Relaxed structures from a DFT study of Ru(chd)(CO)3 adsorbed on Ru(0001) precovered with 7.5 H per nm²

They can include metastable forms and reference structures, such as a clean host or a free molecule. Learned potentials proposed many of the starting structures, and made any amorphous part.

A slab (C9H20O3Ru101), relaxed in rev-vdW-DF2 with the first 50 atoms held:
133
Lattice="13.5531 0 0 -6.7765 11.7373 0 0 0 25" pbc="T T F"
Ru 0 1.565 6
Ru 2.711 1.565 6
Ru 5.421 1.565 6
Ru 8.132 1.565 6
Ru 10.842 1.565 6
Ru -1.355 3.912 6
Ru 1.355 3.912 6
Ru 4.066 3.912 6
Ru 6.777 3.912 6
Ru 9.487 3.912 6
Ru -2.711 6.26 6
Ru 0 6.26 6
Ru 2.711 6.26 6
Ru 5.421 6.26 6
Ru 8.132 6.26 6
Ru -4.066 8.607 6
Ru -1.355 8.607 6
Ru 1.355 8.607 6
Ru 4.066 8.607 6
Ru 6.776 8.607 6
Ru -5.421 10.955 6
Ru -2.711 10.955 6
Ru 0 10.955 6
Ru 2.711 10.955 6
Ru 5.421 10.955 6
Ru 1.355 0.782 8.138
Ru 4.066 0.782 8.138
Ru 6.777 0.782 8.138
Ru 9.487 0.782 8.138
Ru 12.198 0.782 8.138
Ru 0 3.13 8.138
Ru 2.711 3.13 8.138
Ru 5.421 3.13 8.138
Ru 8.132 3.13 8.138
Ru 10.843 3.13 8.138
Ru -1.355 5.477 8.138
Ru 1.355 5.477 8.138
Ru 4.066 5.477 8.138
Ru 6.777 5.477 8.138
Ru 9.487 5.477 8.138
Ru -2.711 7.825 8.138
Ru 0 7.825 8.138
Ru 2.711 7.825 8.138
Ru 5.421 7.825 8.138
Ru 8.132 7.825 8.138
Ru -4.066 10.172 8.138
Ru -1.355 10.172 8.138
Ru 1.355 10.172 8.138
Ru 4.066 10.172 8.138
Ru 6.777 10.172 8.138
Ru 9.498 3.907 10.243
Ru -0.002 1.565 10.257
Ru 2.716 1.566 10.27
Ru 5.42 1.561 10.271
Ru 8.134 1.565 10.255
Ru 10.837 1.569 10.251
Ru -1.363 3.915 10.25
Ru 1.358 3.906 10.258
Ru 4.068 3.921 10.27
Ru 6.778 3.905 10.256
Ru -2.711 6.256 10.255
Ru -0.004 6.261 10.255
Ru 2.734 6.273 10.276
Ru 5.397 6.273 10.285
Ru 8.137 6.267 10.265
Ru -4.063 8.609 10.266
Ru -1.347 8.61 10.265
Ru 1.368 8.6 10.281
Ru 4.066 8.581 10.276
Ru 6.769 8.6 10.261
Ru 0.002 10.946 10.267
Ru -5.421 10.951 10.266
Ru -2.711 10.954 10.27
Ru 2.708 10.956 10.255
Ru 5.431 10.951 10.265
Ru 9.463 0.772 12.33
Ru 12.202 0.777 12.339
Ru 0.011 3.123 12.336
Ru 8.127 3.109 12.337
Ru 1.308 5.449 12.32
Ru 6.825 5.447 12.32
Ru -1.357 5.506 12.33
Ru 9.497 5.489 12.341
Ru -0.019 7.81 12.336
Ru 8.134 7.851 12.333
Ru 1.359 10.194 12.336
Ru 4.066 10.229 12.322
Ru 6.802 10.158 12.333
Ru 1.334 0.775 12.387
Ru 4.072 0.781 12.396
Ru 6.819 0.781 12.361
Ru 2.711 3.123 12.352
Ru 5.422 3.126 12.35
Ru 10.851 3.125 12.423
Ru -2.706 7.797 12.36
Ru -4.084 10.156 12.368
Ru -1.338 10.164 12.399
Ru 4.079 5.442 12.498
Ru 5.474 7.84 12.505
Ru 2.666 7.852 12.529
H 10.833 1.534 13.422
H 1.334 2.378 13.434
H 4.068 2.381 13.43
H 6.828 2.359 13.439
H -1.333 3.932 13.416
H 9.466 3.921 13.421
H 9.496 7.015 13.433
H -2.708 9.365 13.406
H 0.009 9.38 13.424
H -4.081 11.726 13.415
H -1.332 11.728 13.416
H 6.755 11.721 13.434
C 5.662 6.121 14.015
C 2.479 6.19 13.954
C 4.036 8.852 13.954
O 6.673 5.531 14.449
O 1.493 5.587 14.448
O 4.059 10.007 14.451
Ru 4.097 7.03 14.769
H 3.389 4.675 16.257
H 5.827 8.768 16.269
C 3.932 5.594 16.501
C 5.276 7.853 16.507
H 5.847 4.646 16.654
H 7.026 6.627 16.674
H 2.052 6.747 16.743
C 3.142 6.763 16.721
C 3.871 7.989 16.723
H 3.365 8.955 16.747
C 5.273 5.428 17.172
C 6.058 6.751 17.18
H 5.104 5.06 18.2
H 6.286 7.071 18.214

A slab (C9H20O3Ru101), relaxed in rev-vdW-DF2 with the first 50 atoms held:
133
Lattice="13.5531 0 0 -6.7765 11.7373 0 0 0 25" pbc="T T F"
Ru 0 1.565 6
Ru 2.711 1.565 6
Ru 5.421 1.565 6
Ru 8.132 1.565 6
Ru 10.842 1.565 6
Ru -1.355 3.912 6
Ru 1.355 3.912 6
Ru 4.066 3.912 6
Ru 6.777 3.912 6
Ru 9.487 3.912 6
Ru -2.711 6.26 6
Ru 0 6.26 6
Ru 2.711 6.26 6
Ru 5.421 6.26 6
Ru 8.132 6.26 6
Ru -4.066 8.607 6
Ru -1.355 8.607 6
Ru 1.355 8.607 6
Ru 4.066 8.607 6
Ru 6.776 8.607 6
Ru -5.421 10.955 6
Ru -2.711 10.955 6
Ru 0 10.955 6
Ru 2.711 10.955 6
Ru 5.421 10.955 6
Ru 1.355 0.782 8.138
Ru 4.066 0.782 8.138
Ru 6.777 0.782 8.138
Ru 9.487 0.782 8.138
Ru 12.198 0.782 8.138
Ru 0 3.13 8.138
Ru 2.711 3.13 8.138
Ru 5.421 3.13 8.138
Ru 8.132 3.13 8.138
Ru 10.843 3.13 8.138
Ru -1.355 5.477 8.138
Ru 1.355 5.477 8.138
Ru 4.066 5.477 8.138
Ru 6.777 5.477 8.138
Ru 9.487 5.477 8.138
Ru -2.711 7.825 8.138
Ru 0 7.825 8.138
Ru 2.711 7.825 8.138
Ru 5.421 7.825 8.138
Ru 8.132 7.825 8.138
Ru -4.066 10.172 8.138
Ru -1.355 10.172 8.138
Ru 1.355 10.172 8.138
Ru 4.066 10.172 8.138
Ru 6.777 10.172 8.138
Ru -0.006 1.568 10.273
Ru 2.711 1.564 10.256
Ru 5.425 1.565 10.259
Ru 8.141 1.569 10.273
Ru 10.84 1.566 10.257
Ru -1.353 3.91 10.256
Ru 1.362 3.909 10.255
Ru 4.061 3.922 10.266
Ru 6.774 3.906 10.256
Ru 9.494 3.911 10.255
Ru -2.709 6.253 10.283
Ru -0.001 6.26 10.258
Ru 2.732 6.275 10.276
Ru 5.399 6.274 10.281
Ru 8.139 6.261 10.253
Ru -4.065 8.607 10.267
Ru -1.348 8.606 10.266
Ru 1.374 8.605 10.276
Ru 4.066 8.585 10.273
Ru 6.766 8.603 10.265
Ru -5.42 10.95 10.275
Ru -0.001 10.95 10.271
Ru -2.71 10.957 10.265
Ru 2.71 10.957 10.25
Ru 5.429 10.957 10.256
Ru 9.459 0.768 12.331
Ru 12.224 0.787 12.347
Ru 0.036 3.125 12.332
Ru 2.698 3.09 12.33
Ru 5.416 3.106 12.345
Ru 1.3 5.437 12.325
Ru 6.837 5.449 12.32
Ru 8.149 7.838 12.346
Ru 1.349 10.2 12.331
Ru 4.068 10.248 12.323
Ru 1.366 0.808 12.364
Ru 4.055 0.776 12.358
Ru 6.784 0.783 12.364
Ru 8.121 3.12 12.35
Ru 10.85 3.13 12.395
Ru -1.357 5.481 12.354
Ru 9.488 5.479 12.352
Ru -2.707 7.848 12.37
Ru -0.013 7.838 12.351
Ru -4.039 10.159 12.367
Ru -1.364 10.169 12.371
Ru 6.79 10.168 12.351
Ru 5.457 7.837 12.495
Ru 2.668 7.859 12.526
Ru 4.075 5.447 12.554
H 2.733 0.037 13.429
H 5.414 0.001 13.413
H -1.348 2.349 13.413
H 9.488 2.345 13.411
H 6.775 2.362 13.435
H 10.842 4.675 13.426
H -1.318 7.042 13.426
H 9.458 7.044 13.422
H 0.016 9.392 13.419
H 8.117 9.364 13.428
H 6.753 11.734 13.42
H 4.058 3.846 13.462
C 2.484 6.207 13.952
C 5.673 6.21 14.008
C 3.984 8.9 13.968
O 6.682 5.613 14.445
O 1.507 5.593 14.452
O 4.013 10.056 14.456
Ru 4.088 7.086 14.779
H 3.422 4.71 16.257
H 5.792 8.843 16.28
C 3.95 5.636 16.504
C 5.256 7.918 16.517
H 5.88 4.719 16.644
H 7.027 6.72 16.673
C 3.142 6.792 16.73
C 3.85 8.03 16.737
H 2.052 6.757 16.753
H 3.329 8.987 16.766
C 5.296 5.489 17.169
C 6.059 6.825 17.183
H 5.138 5.112 18.196
H 6.284 7.143 18.217

A slab (C9H20O3Ru101), relaxed in rev-vdW-DF2 with the first 50 atoms held:
133
Lattice="13.5531 0 0 -6.7765 11.7373 0 0 0 25" pbc="T T F"
Ru 0 1.565 6
Ru 2.711 1.565 6
Ru 5.421 1.565 6
Ru 8.132 1.565 6
Ru 10.842 1.565 6
Ru -1.355 3.912 6
Ru 1.355 3.912 6
Ru 4.066 3.912 6
Ru 6.777 3.912 6
Ru 9.487 3.912 6
Ru -2.711 6.26 6
Ru 0 6.26 6
Ru 2.711 6.26 6
Ru 5.421 6.26 6
Ru 8.132 6.26 6
Ru -4.066 8.607 6
Ru -1.355 8.607 6
Ru 1.355 8.607 6
Ru 4.066 8.607 6
Ru 6.776 8.607 6
Ru -5.421 10.955 6
Ru -2.711 10.955 6
Ru 0 10.955 6
Ru 2.711 10.955 6
Ru 5.421 10.955 6
Ru 1.355 0.782 8.138
Ru 4.066 0.782 8.138
Ru 6.777 0.782 8.138
Ru 9.487 0.782 8.138
Ru 12.198 0.782 8.138
Ru 0 3.13 8.138
Ru 2.711 3.13 8.138
Ru 5.421 3.13 8.138
Ru 8.132 3.13 8.138
Ru 10.843 3.13 8.138
Ru -1.355 5.477 8.138
Ru 1.355 5.477 8.138
Ru 4.066 5.477 8.138
Ru 6.777 5.477 8.138
Ru 9.487 5.477 8.138
Ru -2.711 7.825 8.138
Ru 0 7.825 8.138
Ru 2.711 7.825 8.138
Ru 5.421 7.825 8.138
Ru 8.132 7.825 8.138
Ru -4.066 10.172 8.138
Ru -1.355 10.172 8.138
Ru 1.355 10.172 8.138
Ru 4.066 10.172 8.138
Ru 6.777 10.172 8.138
Ru 10.847 1.569 10.248
Ru -1.356 3.908 10.245
Ru 9.484 3.908 10.245
Ru -0.006 1.567 10.278
Ru 2.713 1.569 10.271
Ru 5.419 1.565 10.266
Ru 8.138 1.565 10.262
Ru 1.359 3.906 10.257
Ru 4.069 3.922 10.267
Ru 6.779 3.905 10.252
Ru -2.71 6.253 10.265
Ru -0.004 6.26 10.259
Ru 2.732 6.272 10.274
Ru 5.398 6.273 10.283
Ru 8.138 6.268 10.266
Ru -4.066 8.607 10.265
Ru -1.35 8.608 10.271
Ru 1.372 8.599 10.276
Ru 4.066 8.582 10.277
Ru 6.767 8.601 10.257
Ru -0.002 10.95 10.274
Ru -5.42 10.955 10.266
Ru -2.709 10.954 10.27
Ru 2.711 10.958 10.258
Ru 5.43 10.953 10.262
Ru 9.478 0.792 12.322
Ru 12.181 0.784 12.348
Ru -0.008 3.139 12.345
Ru 5.439 3.119 12.328
Ru 8.124 3.109 12.333
Ru 1.306 5.443 12.327
Ru 6.825 5.439 12.318
Ru -1.354 5.476 12.324
Ru 9.5 5.464 12.35
Ru 8.129 7.855 12.331
Ru 4.07 10.237 12.326
Ru 6.804 10.155 12.331
Ru 1.354 0.763 12.395
Ru 4.09 0.792 12.397
Ru 6.799 0.807 12.364
Ru 2.717 3.129 12.355
Ru 10.841 3.139 12.36
Ru -2.728 7.807 12.395
Ru -0.002 7.826 12.353
Ru -4.083 10.16 12.365
Ru -1.35 10.171 12.396
Ru 1.35 10.173 12.35
Ru 4.076 5.44 12.499
Ru 2.671 7.848 12.527
Ru 5.473 7.841 12.505
H 5.427 0.022 13.428
H 8.172 0.042 13.429
H 1.346 2.384 13.412
H 4.086 2.373 13.427
H 12.158 2.367 13.426
H 9.47 3.901 13.434
H -1.347 7.004 13.423
H 9.464 7.028 13.429
H -2.731 9.374 13.42
H 0.03 9.373 13.434
H -4.071 11.727 13.42
H 6.751 11.71 13.416
C 5.661 6.122 14.007
C 2.484 6.176 13.962
C 4.028 8.855 13.954
O 6.667 5.523 14.446
O 1.503 5.57 14.459
O 4.055 10.007 14.456
Ru 4.098 7.031 14.769
H 3.486 4.653 16.263
H 5.767 8.836 16.26
C 3.993 5.593 16.503
C 5.253 7.9 16.501
H 7.041 6.728 16.632
H 5.936 4.705 16.684
H 2.071 6.676 16.748
C 3.161 6.732 16.722
C 3.845 7.983 16.723
H 3.304 8.931 16.748
C 5.338 5.481 17.181
C 6.082 6.827 17.162
H 5.174 5.133 18.218
H 6.327 7.161 18.188

A slab (C9H20O3Ru101), relaxed in rev-vdW-DF2 with the first 50 atoms held:
133
Lattice="13.5531 0 0 -6.7765 11.7373 0 0 0 25" pbc="T T F"
Ru 0 1.565 6
Ru 2.711 1.565 6
Ru 5.421 1.565 6
Ru 8.132 1.565 6
Ru 10.842 1.565 6
Ru -1.355 3.912 6
Ru 1.355 3.912 6
Ru 4.066 3.912 6
Ru 6.777 3.912 6
Ru 9.487 3.912 6
Ru -2.711 6.26 6
Ru 0 6.26 6
Ru 2.711 6.26 6
Ru 5.421 6.26 6
Ru 8.132 6.26 6
Ru -4.066 8.607 6
Ru -1.355 8.607 6
Ru 1.355 8.607 6
Ru 4.066 8.607 6
Ru 6.776 8.607 6
Ru -5.421 10.955 6
Ru -2.711 10.955 6
Ru 0 10.955 6
Ru 2.711 10.955 6
Ru 5.421 10.955 6
Ru 1.355 0.782 8.138
Ru 4.066 0.782 8.138
Ru 6.777 0.782 8.138
Ru 9.487 0.782 8.138
Ru 12.198 0.782 8.138
Ru 0 3.13 8.138
Ru 2.711 3.13 8.138
Ru 5.421 3.13 8.138
Ru 8.132 3.13 8.138
Ru 10.843 3.13 8.138
Ru -1.355 5.477 8.138
Ru 1.355 5.477 8.138
Ru 4.066 5.477 8.138
Ru 6.777 5.477 8.138
Ru 9.487 5.477 8.138
Ru -2.711 7.825 8.138
Ru 0 7.825 8.138
Ru 2.711 7.825 8.138
Ru 5.421 7.825 8.138
Ru 8.132 7.825 8.138
Ru -4.066 10.172 8.138
Ru -1.355 10.172 8.138
Ru 1.355 10.172 8.138
Ru 4.066 10.172 8.138
Ru 6.777 10.172 8.138
Ru -1.357 3.908 10.246
Ru 9.485 3.907 10.244
Ru -0.003 1.567 10.277
Ru 2.713 1.568 10.275
Ru 5.423 1.562 10.268
Ru 8.139 1.567 10.257
Ru 10.839 1.568 10.256
Ru 1.359 3.908 10.258
Ru 4.069 3.922 10.266
Ru 6.781 3.906 10.253
Ru -2.709 6.254 10.266
Ru -0.002 6.259 10.261
Ru 2.731 6.272 10.273
Ru 5.399 6.274 10.283
Ru 8.14 6.262 10.257
Ru -4.065 8.607 10.27
Ru -1.35 8.607 10.273
Ru 1.372 8.601 10.275
Ru 4.067 8.584 10.276
Ru 6.768 8.602 10.266
Ru -5.419 10.954 10.271
Ru -2.708 10.954 10.269
Ru -0.001 10.951 10.269
Ru 2.711 10.959 10.256
Ru 5.425 10.956 10.256
Ru 6.816 0.798 12.342
Ru 9.458 0.782 12.311
Ru 12.188 0.787 12.345
Ru -0.009 3.14 12.345
Ru 5.437 3.115 12.326
Ru 8.122 3.097 12.335
Ru 1.306 5.443 12.328
Ru 6.825 5.442 12.317
Ru -1.355 5.473 12.324
Ru 9.503 5.469 12.348
Ru 8.132 7.828 12.349
Ru 1.349 10.191 12.33
Ru 4.064 10.241 12.326
Ru 6.786 10.169 12.35
Ru 1.356 0.782 12.395
Ru 4.087 0.796 12.399
Ru 2.719 3.131 12.356
Ru 10.845 3.136 12.361
Ru -2.708 7.797 12.394
Ru 0.005 7.826 12.354
Ru -4.061 10.171 12.393
Ru -1.331 10.181 12.4
Ru 4.077 5.439 12.5
Ru 5.457 7.833 12.499
Ru 2.666 7.85 12.53
H 2.722 0.001 13.427
H 5.45 0.019 13.424
H 1.349 2.388 13.418
H 4.092 2.375 13.431
H 12.156 2.368 13.429
H 9.467 3.897 13.425
H -1.339 7.005 13.428
H 9.466 7.005 13.434
H -2.706 9.385 13.417
H 0.034 9.398 13.434
H 8.098 9.369 13.43
H 6.733 11.721 13.42
C 5.638 6.099 14.009
C 2.47 6.182 13.964
C 4.019 8.851 13.952
O 6.65 5.506 14.444
O 1.491 5.575 14.462
O 4.046 10.004 14.453
Ru 4.088 7.029 14.77
H 5.823 8.781 16.246
H 3.402 4.678 16.276
C 3.942 5.601 16.51
C 5.278 7.865 16.494
H 7.031 6.643 16.646
H 5.86 4.657 16.667
C 3.149 6.768 16.73
C 3.874 7.996 16.721
H 3.365 8.961 16.744
H 2.059 6.748 16.759
C 5.288 5.445 17.177
C 6.071 6.769 17.165
H 5.122 5.091 18.211
H 6.312 7.096 18.193
